Relaxed structures: Pm-3m SrTiO3(100) on Fm-3m BaO(100)

5 cells of SrTiO3(100) on 5 of BaO(100), with [01-2] along [01-3]; the film is strained by +0.0% and +0.0% in the plane and +0.2% along its normal. The learned potential PET-MAD placed the film on the substrate, for up to three pairs of terminations. DFT then relaxed up to 6 Å on each side of the interface, with the rest of the substrate held and the rest of the film rigid, and the same atoms of each slab alone.

The interface (35 Ba, 110 O, 25 Sr and 25 Ti atoms), relaxed in r2SCAN+rVV10:
195
Lattice="3.9007 7.8013 0 -7.8013 3.9007 0 0 0 50.4" pbc="T T F"
Ba -3.901 3.9 6.695
Ba 0 3.9 6.695
Ba -3.901 7.8 6.695
Ba -0.001 7.8 6.695
Ba 3.9 7.8 6.695
O -1.955 1.942 6.833
O -5.856 5.843 6.833
O -1.955 5.843 6.833
O 1.946 5.843 6.833
O -1.955 9.743 6.833
O -0.007 0.004 9.367
Ba -1.947 1.954 9.425
O -3.908 3.905 9.367
O -0.007 3.905 9.367
Ba -5.848 5.855 9.425
Ba -1.947 5.855 9.425
Ba 1.953 5.855 9.425
O -3.908 7.806 9.367
O -0.007 7.806 9.367
Ba -1.947 9.755 9.425
Ba 0 0 12.205
O -1.95 1.95 12.205
Ba -3.901 3.901 12.205
Ba 0 3.901 12.205
O -5.851 5.851 12.205
O -1.95 5.851 12.205
O 1.95 5.851 12.205
Ba -3.901 7.801 12.205
Ba 0 7.801 12.205
O -1.95 9.752 12.205
O 0 0 14.963
Ba -1.95 1.95 14.963
O -3.901 3.901 14.963
O 0 3.901 14.963
Ba -5.851 5.851 14.963
Ba -1.95 5.851 14.963
Ba 1.95 5.851 14.963
O -3.901 7.801 14.963
O 0 7.801 14.963
Ba -1.95 9.752 14.963
Ba 0 0 17.721
O -1.95 1.95 17.721
Ba -3.901 3.901 17.721
Ba 0 3.901 17.721
O -5.851 5.851 17.721
O -1.95 5.851 17.721
O 1.95 5.851 17.721
Ba -3.901 7.801 17.721
Ba 0 7.801 17.721
O -1.95 9.752 17.721
O -3.899 3.889 20.415
Ba -1.942 5.819 20.404
Ba -1.958 9.791 20.432
O -3.852 11.622 20.407
Ba -1.857 1.917 20.5
O -0.055 3.987 20.462
Ba -5.935 5.85 20.488
Ba 1.963 5.864 20.555
O -0.149 7.783 20.641
O -3.775 7.801 20.667
O -5.802 6.016 22.942
O -2.127 1.732 22.954
Ba -3.764 3.877 23.139
O 1.988 5.877 23.1
Ba -4.017 7.616 23.341
Ba -0.023 7.902 23.344
Ba 0.234 4.039 23.589
Ba 3.729 7.801 23.664
O -2.052 5.58 23.964
O -1.725 10.246 24.041
Ti -5.43 2.734 25.845
Ti -2.246 5.359 25.802
O -3.705 4.111 25.881
O -6.083 7.219 25.905
O -0.94 3.652 26.031
O -6.512 4.433 26.031
O -1.362 0.923 26.064
O -0.514 6.449 26.096
O -3.36 6.869 26.064
O -0.215 9.116 26.081
Ti 0.153 2.115 26.295
O 2.127 6.041 26.325
O -3.056 9.491 26.275
Ti 0.953 7.584 26.374
Ti -4.644 8.374 26.384
Sr -2.662 2.651 27.852
Sr -4.851 5.487 27.873
O -2.209 5.259 28.046
Sr -1.821 7.956 28.017
O 0.225 2.145 28.067
O -5.268 2.903 28.061
Sr 0.403 4.869 28.064
O 0.917 7.685 28.133
O -4.662 8.161 28.132
Sr -4.062 11.108 28.093
Ti -5.302 2.902 29.962
O -1.026 3.665 30.004
O -3.756 4.067 30.018
O -6.496 4.455 30.024
Ti -2.224 5.247 29.968
O 2.095 6.016 30.006
O -0.618 6.406 30.014
O -3.003 9.51 29.966
O -1.399 0.938 30.055
Ti 0.145 2.131 30.106
O -3.366 6.803 30.063
O -6.124 7.191 30.131
Ti 0.917 7.606 30.107
Ti -4.556 8.348 30.106
O -0.255 9.126 30.082
O 0.139 2.117 31.99
Sr -2.591 2.507 31.99
O -5.322 2.897 31.99
Sr 0.529 4.847 31.99
O -2.201 5.237 31.99
Sr -4.932 5.628 31.99
O 0.919 7.578 31.99
Sr -1.811 7.968 31.99
O -4.542 8.358 31.99
Sr -4.152 11.088 31.99
O -1.421 0.947 33.945
Ti 0.139 2.117 33.945
Ti -5.322 2.897 33.945
O -1.031 3.677 33.945
O -3.762 4.067 33.945
O -6.492 4.457 33.945
Ti -2.201 5.237 33.945
O 2.089 6.018 33.945
O -0.641 6.408 33.945
O -3.372 6.798 33.945
O -6.102 7.188 33.945
Ti 0.919 7.578 33.945
Ti -4.542 8.358 33.945
O -0.251 9.138 33.945
O -2.981 9.528 33.945
O 0.139 2.117 35.901
Sr -2.591 2.507 35.901
O -5.322 2.897 35.901
Sr 0.529 4.847 35.901
O -2.201 5.237 35.901
Sr -4.932 5.628 35.901
O 0.919 7.578 35.901
Sr -1.811 7.968 35.901
O -4.542 8.358 35.901
Sr -4.152 11.088 35.901
O -1.421 0.947 37.856
Ti 0.139 2.117 37.856
Ti -5.322 2.897 37.856
O -1.031 3.677 37.856
O -3.762 4.067 37.856
O -6.492 4.457 37.856
Ti -2.201 5.237 37.856
O 2.089 6.018 37.856
O -0.641 6.408 37.856
O -3.372 6.798 37.856
O -6.102 7.188 37.856
Ti 0.919 7.578 37.856
Ti -4.542 8.358 37.856
O -0.251 9.138 37.856
O -2.981 9.528 37.856
O 0.137 2.113 39.792
Sr -2.585 2.511 39.751
O -5.324 2.894 39.792
Sr 0.535 4.851 39.751
O -2.203 5.234 39.792
Sr -4.926 5.631 39.751
O 0.917 7.574 39.792
Sr -1.805 7.972 39.751
O -4.544 8.354 39.792
Sr -4.145 11.092 39.751
O -1.423 0.944 41.758
Ti 0.15 2.124 41.803
Ti -5.311 2.904 41.803
O -1.032 3.675 41.758
O -3.763 4.064 41.758
O -6.493 4.455 41.758
Ti -2.191 5.244 41.803
O 2.088 6.015 41.758
O -0.642 6.404 41.758
O -3.373 6.795 41.758
O -6.104 7.185 41.758
Ti 0.93 7.585 41.803
Ti -4.531 8.365 41.803
O -0.252 9.136 41.758
O -2.983 9.525 41.758
Sr -2.58 2.514 43.495
Sr 0.54 4.855 43.495
Sr -4.921 5.635 43.495
Sr -1.8 7.975 43.495
Sr -4.14 11.096 43.495
O 0.135 2.111 43.705
O -5.326 2.891 43.705
O -2.206 5.231 43.705
O 0.915 7.572 43.705
O -4.546 8.352 43.705

The strained slab of Pm-3m SrTiO3(100) alone (75 O, 25 Sr and 25 Ti atoms), relaxed in r2SCAN+rVV10:
125
Lattice="3.9007 7.8013 0 -7.8013 3.9007 0 0 0 30.72" pbc="T T F"
O -1.366 0.943 6.596
O -0.977 3.664 6.598
O -3.707 4.063 6.596
O -6.438 4.444 6.598
O 2.143 6.005 6.598
O -0.587 6.404 6.597
O -3.318 6.785 6.598
O -6.047 7.184 6.596
O -0.197 9.125 6.597
O -2.926 9.524 6.596
Ti 0.063 2.129 6.678
Ti -5.398 2.909 6.678
Ti -2.278 5.25 6.678
Ti 0.843 7.589 6.678
Ti -4.618 8.369 6.678
Sr -2.624 2.511 8.412
Sr 0.497 4.852 8.413
Sr -4.964 5.632 8.413
Sr -1.843 7.973 8.412
Sr -4.184 11.093 8.412
O 0.159 2.114 8.52
O -5.302 2.894 8.52
O -2.182 5.234 8.52
O 0.939 7.575 8.52
O -4.522 8.355 8.52
O -1.405 0.943 10.477
Ti 0.1 2.123 10.489
Ti -5.361 2.903 10.489
O -1.014 3.676 10.478
O -3.745 4.063 10.477
O -6.475 4.456 10.478
Ti -2.241 5.244 10.489
O 2.106 6.016 10.478
O -0.624 6.403 10.477
O -3.354 6.797 10.477
O -6.085 7.183 10.477
Ti 0.88 7.584 10.489
Ti -4.581 8.364 10.49
O -0.234 9.137 10.478
O -2.965 9.524 10.478
O 0.137 2.117 12.417
Sr -2.594 2.507 12.417
O -5.324 2.898 12.417
Sr 0.527 4.848 12.417
O -2.204 5.238 12.417
Sr -4.934 5.628 12.417
O 0.917 7.578 12.417
Sr -1.814 7.968 12.417
O -4.544 8.358 12.417
Sr -4.154 11.089 12.417
O -1.423 0.947 14.372
Ti 0.137 2.117 14.372
Ti -5.324 2.898 14.372
O -1.034 3.678 14.372
O -3.764 4.068 14.372
O -6.494 4.458 14.372
Ti -2.204 5.238 14.372
O 2.087 6.018 14.372
O -0.643 6.408 14.372
O -3.374 6.798 14.372
O -6.104 7.188 14.372
Ti 0.917 7.578 14.372
Ti -4.544 8.358 14.372
O -0.253 9.139 14.372
O -2.984 9.529 14.372
O 0.137 2.117 16.328
Sr -2.594 2.507 16.328
O -5.324 2.898 16.328
Sr 0.527 4.848 16.328
O -2.204 5.238 16.328
Sr -4.934 5.628 16.328
O 0.917 7.578 16.328
Sr -1.814 7.968 16.328
O -4.544 8.358 16.328
Sr -4.154 11.089 16.328
O -1.423 0.947 18.283
Ti 0.137 2.117 18.283
Ti -5.324 2.898 18.283
O -1.034 3.678 18.283
O -3.764 4.068 18.283
O -6.494 4.458 18.283
Ti -2.204 5.238 18.283
O 2.087 6.018 18.283
O -0.643 6.408 18.283
O -3.374 6.798 18.283
O -6.104 7.188 18.283
Ti 0.917 7.578 18.283
Ti -4.544 8.358 18.283
O -0.253 9.139 18.283
O -2.984 9.529 18.283
O 0.135 2.114 20.219
Sr -2.587 2.511 20.178
O -5.326 2.894 20.219
Sr 0.533 4.852 20.178
O -2.206 5.234 20.219
Sr -4.928 5.632 20.178
O 0.915 7.575 20.219
Sr -1.807 7.972 20.178
O -4.546 8.355 20.219
Sr -4.148 11.093 20.178
O -1.425 0.944 22.185
Ti 0.147 2.124 22.23
Ti -5.314 2.904 22.23
O -1.035 3.675 22.185
O -3.765 4.065 22.185
O -6.495 4.455 22.185
Ti -2.193 5.245 22.23
O 2.086 6.016 22.185
O -0.645 6.405 22.185
O -3.375 6.796 22.185
O -6.106 7.185 22.185
Ti 0.928 7.585 22.23
Ti -4.533 8.365 22.23
O -0.254 9.136 22.185
O -2.985 9.526 22.185
Sr -2.583 2.515 23.922
Sr 0.538 4.855 23.922
Sr -4.923 5.636 23.922
Sr -1.802 7.976 23.922
Sr -4.143 11.097 23.922
O 0.132 2.111 24.132
O -5.329 2.891 24.132
O -2.208 5.232 24.132
O 0.913 7.572 24.132
O -4.548 8.352 24.132

The interface (35 Ba, 110 O, 25 Sr and 25 Ti atoms), relaxed in r2SCAN+rVV10:
195
Lattice="3.9007 7.8013 0 -7.8013 3.9007 0 0 0 50.4" pbc="T T F"
Ba -3.901 3.9 6.771
Ba 0 3.9 6.771
Ba -3.901 7.8 6.771
Ba -0.001 7.8 6.771
Ba 3.9 7.8 6.771
O -1.955 1.942 6.91
O -5.856 5.843 6.91
O -1.955 5.843 6.91
O 1.946 5.843 6.91
O -1.955 9.743 6.91
O -0.007 0.004 9.443
O -3.908 3.905 9.443
O -0.007 3.905 9.443
O -3.908 7.806 9.443
O -0.007 7.806 9.443
Ba -1.947 1.954 9.501
Ba -5.848 5.855 9.501
Ba -1.947 5.855 9.501
Ba 1.953 5.855 9.501
Ba -1.947 9.755 9.501
Ba 0 0 12.281
O -1.95 1.95 12.281
Ba -3.901 3.901 12.281
Ba 0 3.901 12.281
O -5.851 5.851 12.281
O -1.95 5.851 12.281
O 1.95 5.851 12.281
Ba -3.901 7.801 12.281
Ba 0 7.801 12.281
O -1.95 9.752 12.281
O 0 0 15.04
Ba -1.95 1.95 15.04
O -3.901 3.901 15.04
O 0 3.901 15.04
Ba -5.851 5.851 15.04
Ba -1.95 5.851 15.04
Ba 1.95 5.851 15.04
O -3.901 7.801 15.04
O 0 7.801 15.04
Ba -1.95 9.752 15.04
Ba 0 0 17.798
O -1.95 1.95 17.798
Ba -3.901 3.901 17.798
Ba 0 3.901 17.798
O -5.851 5.851 17.798
O -1.95 5.851 17.798
O 1.95 5.851 17.798
Ba -3.901 7.801 17.798
Ba 0 7.801 17.798
O -1.95 9.752 17.798
O -0.005 3.915 20.475
Ba -1.952 9.765 20.492
Ba -1.905 1.986 20.584
O -3.958 3.895 20.629
Ba -1.922 5.817 20.587
Ba 1.92 5.824 20.58
Ba -5.886 5.894 20.579
O -3.819 7.822 20.622
O -0.018 7.876 20.636
O -3.89 11.64 20.615
O -5.676 6.136 23.148
O -1.677 1.791 23.189
O -2.123 5.597 23.226
O 1.688 6.038 23.175
Ba -4.164 4.038 23.289
Ba 3.766 7.549 23.303
Ba -3.629 7.684 23.289
Ba 0.123 8.083 23.273
Ba 0.012 3.926 23.356
O -1.949 9.779 23.517
O -3.19 1.604 26.085
O 0.011 4.027 26.056
O -5.359 4.724 26.081
O 3.196 6.455 26.081
O -2.415 7.214 26.083
Sr -1.939 9.855 26.139
Sr -0.479 1.376 26.296
Sr -2.631 4.544 26.281
Sr 0.487 6.682 26.325
Sr -5.135 7.481 26.329
Ti -3.149 1.691 27.979
O 1.17 2.46 27.999
O -1.562 2.87 28
Ti 0.007 4.027 28.044
Ti -5.437 4.774 27.97
O 1.578 5.191 28.009
O -1.152 5.599 28.006
O -3.894 5.982 28.042
Ti 3.17 6.393 27.988
Ti -2.34 7.191 27.993
O 1.96 7.932 28.042
O -4.27 3.241 28.076
O -7.006 3.655 28.066
O -0.779 8.306 28.068
O -3.516 8.719 28.064
Sr -0.384 1.28 30.035
O -3.102 1.682 30.001
O 0.009 4.027 29.974
Sr -2.748 4.426 30.033
O -5.446 4.82 30.002
O 3.123 6.379 29.999
Sr 0.408 6.788 30.036
O -2.34 7.143 29.998
Sr -5.042 7.534 30.037
Sr -1.938 9.889 30.034
Ti -3.111 1.692 31.937
O 1.18 2.472 31.937
O -1.551 2.862 31.937
O -4.281 3.252 31.937
O -7.012 3.642 31.937
Ti 0.009 4.032 31.937
Ti -5.452 4.812 31.937
O 1.57 5.202 31.937
O -1.161 5.592 31.937
O -3.891 5.982 31.937
Ti 3.13 6.372 31.937
Ti -2.331 7.152 31.937
O 1.96 7.933 31.937
O -0.771 8.323 31.937
O -3.501 8.713 31.937
Sr -0.381 1.301 33.892
O -3.111 1.692 33.892
O 0.009 4.032 33.892
Sr -2.721 4.422 33.892
O -5.452 4.812 33.892
O 3.13 6.372 33.892
Sr 0.399 6.762 33.892
O -2.331 7.152 33.892
Sr -5.061 7.543 33.892
Sr -1.941 9.883 33.892
Ti -3.111 1.692 35.848
O 1.18 2.472 35.848
O -1.551 2.862 35.848
O -4.281 3.252 35.848
O -7.012 3.642 35.848
Ti 0.009 4.032 35.848
Ti -5.452 4.812 35.848
O 1.57 5.202 35.848
O -1.161 5.592 35.848
O -3.891 5.982 35.848
Ti 3.13 6.372 35.848
Ti -2.331 7.152 35.848
O 1.96 7.933 35.848
O -0.771 8.323 35.848
O -3.501 8.713 35.848
Sr -0.381 1.301 37.804
O -3.111 1.692 37.804
O 0.009 4.032 37.804
Sr -2.721 4.422 37.804
O -5.452 4.812 37.804
O 3.13 6.372 37.804
Sr 0.399 6.762 37.804
O -2.331 7.152 37.804
Sr -5.061 7.543 37.804
Sr -1.941 9.883 37.804
Ti -3.148 1.702 39.725
O 1.203 2.466 39.741
O -1.526 2.851 39.742
O -4.258 3.246 39.741
O -6.987 3.631 39.742
Ti -0.028 4.042 39.725
Ti -5.489 4.822 39.725
O 1.595 5.191 39.742
O -1.137 5.587 39.741
O -3.866 5.971 39.742
Ti 3.093 6.383 39.725
Ti -2.368 7.163 39.725
O 1.983 7.927 39.741
O -0.746 8.312 39.742
O -3.478 8.707 39.741
O -3.09 1.685 41.692
O 0.031 4.025 41.692
O -5.43 4.805 41.692
O 3.151 6.365 41.692
O -2.31 7.145 41.692
Sr -0.413 1.31 41.793
Sr -2.753 4.43 41.793
Sr 0.368 6.771 41.793
Sr -5.093 7.551 41.793
Sr -1.973 9.891 41.793
Ti -3.183 1.706 43.534
Ti -0.063 4.046 43.534
Ti -5.524 4.827 43.534
Ti 3.058 6.387 43.534
Ti -2.403 7.167 43.534
O -1.492 2.855 43.629
O -4.226 3.236 43.624
O -6.953 3.635 43.629
O 1.628 5.196 43.629
O -1.106 5.576 43.624
O -3.833 5.976 43.629
O -6.567 6.356 43.624
O 2.015 7.916 43.624
O -0.712 8.316 43.629
O -3.446 8.696 43.624

The strained slab of Pm-3m SrTiO3(100) alone (75 O, 25 Sr and 25 Ti atoms), relaxed in r2SCAN+rVV10:
125
Lattice="3.9007 7.8013 0 -7.8013 3.9007 0 0 0 30.72" pbc="T T F"
O -3.11 1.703 6.586
O 0.011 4.044 6.586
O -5.45 4.824 6.586
O 3.131 6.384 6.586
O -2.33 7.164 6.586
Sr -0.38 1.317 6.798
Sr -2.72 4.437 6.798
Sr 0.4 6.778 6.798
Sr -5.061 7.558 6.798
Sr -1.94 9.898 6.798
Ti -3.111 1.706 8.491
O 1.18 2.484 8.536
O -1.55 2.874 8.536
O -4.281 3.264 8.536
O -7.011 3.654 8.536
Ti 0.01 4.047 8.491
Ti -5.451 4.827 8.491
O 1.571 5.215 8.536
O -1.16 5.605 8.536
O -3.89 5.995 8.536
Ti 3.13 6.387 8.491
Ti -2.331 7.167 8.491
O 1.96 7.945 8.536
O -0.77 8.335 8.536
O -3.501 8.725 8.536
Sr -0.379 1.317 10.543
O -3.111 1.704 10.496
O 0.01 4.045 10.496
Sr -2.719 4.437 10.543
O -5.451 4.825 10.496
O 3.131 6.385 10.496
Sr 0.401 6.778 10.543
O -2.33 7.165 10.496
Sr -5.06 7.558 10.543
Sr -1.939 9.898 10.543
Ti -3.11 1.705 12.438
O 1.18 2.485 12.438
O -1.55 2.875 12.438
O -4.281 3.265 12.438
O -7.011 3.655 12.438
Ti 0.01 4.046 12.438
Ti -5.451 4.826 12.438
O 1.571 5.216 12.438
O -1.16 5.606 12.438
O -3.891 5.996 12.438
Ti 3.131 6.386 12.438
Ti -2.33 7.166 12.438
O 1.961 7.946 12.438
O -0.77 8.336 12.438
O -3.5 8.726 12.438
Sr -0.38 1.315 14.393
O -3.11 1.705 14.393
O 0.01 4.046 14.393
Sr -2.72 4.436 14.393
O -5.451 4.826 14.393
O 3.131 6.386 14.393
Sr 0.4 6.776 14.393
O -2.33 7.166 14.393
Sr -5.061 7.556 14.393
Sr -1.94 9.897 14.393
Ti -3.11 1.705 16.349
O 1.18 2.485 16.349
O -1.55 2.875 16.349
O -4.281 3.265 16.349
O -7.011 3.655 16.349
Ti 0.01 4.046 16.349
Ti -5.451 4.826 16.349
O 1.571 5.216 16.349
O -1.16 5.606 16.349
O -3.891 5.996 16.349
Ti 3.131 6.386 16.349
Ti -2.33 7.166 16.349
O 1.961 7.946 16.349
O -0.77 8.336 16.349
O -3.5 8.726 16.349
Sr -0.38 1.315 18.305
O -3.11 1.705 18.305
O 0.01 4.046 18.305
Sr -2.72 4.436 18.305
O -5.451 4.826 18.305
O 3.131 6.386 18.305
Sr 0.4 6.776 18.305
O -2.33 7.166 18.305
Sr -5.061 7.556 18.305
Sr -1.94 9.897 18.305
Ti -3.148 1.716 20.226
O 1.204 2.48 20.242
O -1.525 2.864 20.244
O -4.257 3.26 20.242
O -6.986 3.645 20.244
Ti -0.027 4.056 20.226
Ti -5.488 4.836 20.226
O 1.595 5.205 20.244
O -1.137 5.601 20.242
O -3.865 5.985 20.244
Ti 3.093 6.396 20.226
Ti -2.368 7.176 20.226
O 1.984 7.941 20.242
O -0.745 8.325 20.244
O -3.477 8.721 20.242
O -3.089 1.698 22.193
O 0.031 4.039 22.193
O -5.429 4.819 22.193
O 3.152 6.379 22.193
O -2.309 7.159 22.193
Sr -0.412 1.323 22.294
Sr -2.752 4.444 22.294
Sr 0.368 6.784 22.294
Sr -5.093 7.564 22.294
Sr -1.972 9.905 22.294
Ti -3.183 1.72 24.035
Ti -0.062 4.06 24.035
Ti -5.523 4.84 24.035
Ti 3.058 6.401 24.035
Ti -2.403 7.181 24.035
O -1.491 2.869 24.13
O -4.225 3.249 24.125
O -6.952 3.649 24.13
O 1.629 5.209 24.13
O -1.105 5.59 24.125
O -3.832 5.989 24.13
O -6.566 6.37 24.125
O 2.016 7.93 24.125
O -0.711 8.33 24.13
O -3.445 8.71 24.125
